Relaxed crystal structures

BiVO4 (I41/amd), relaxed in r2SCAN+D4:
{"group": "I4_1/amd", "origin": 2, "cell": {"a": 7.279, "c": 6.435}, "sites": [["Bi", "4a", 0, 0.75, 0.125], ["V", "4b", 0, 0.25, 0.375], ["O", "16h", 0, 0.4314, 0.2059]]}

GeWO4 (Pmmn), relaxed in r2SCAN+D4:
{"group": "Pmmn", "origin": 2, "cell": {"a": 5.675, "b": 7.218, "c": 4.822}, "sites": [["Ge", "2a", 0.25, 0.25, 0.1188], ["W", "2b", 0.25, 0.75, 0.3956], ["O", "4e", 0.25, 0.5545, 0.179], ["O", "4f", 0.0099, 0.25, 0.393]]}

TiTeO4 (C2/c), relaxed in r2SCAN+D4:
{"group": "C2/c", "cell": {"a": 11.755, "b": 4.645, "c": 5.323, "beta": 98.55}, "sites": [["Ti", "4c", 0.25, 0.25, 0], ["Te", "4e", 0, 0.2867, 0.25], ["O", "8f", 0.1912, -0.0594, 0.7707], ["O", "8f", 0.0893, 0.4153, 0.9489]]}

GePoO4 (I41/amd), relaxed in r2SCAN+D4:
{"group": "I4_1/amd", "origin": 2, "cell": {"a": 7.022, "c": 6.431}, "sites": [["Po", "4a", 0, 0.75, 0.125], ["Ge", "4b", 0, 0.25, 0.375], ["O", "16h", 0, 0.4322, 0.1889]]}

BiNbO4 (C2/c), relaxed in r2SCAN+D4:
{"group": "I2/a", "cell": {"a": 5.096, "b": 11.22, "c": 5.507, "beta": 95.22}, "sites": [["Bi", "4e", 0.25, 0.6345, 0], ["Nb", "4e", 0.25, 0.0998, 0], ["O", "8f", 0.0307, 0.0321, 0.2314], ["O", "8f", 0.4916, 0.2079, 0.1529]]}
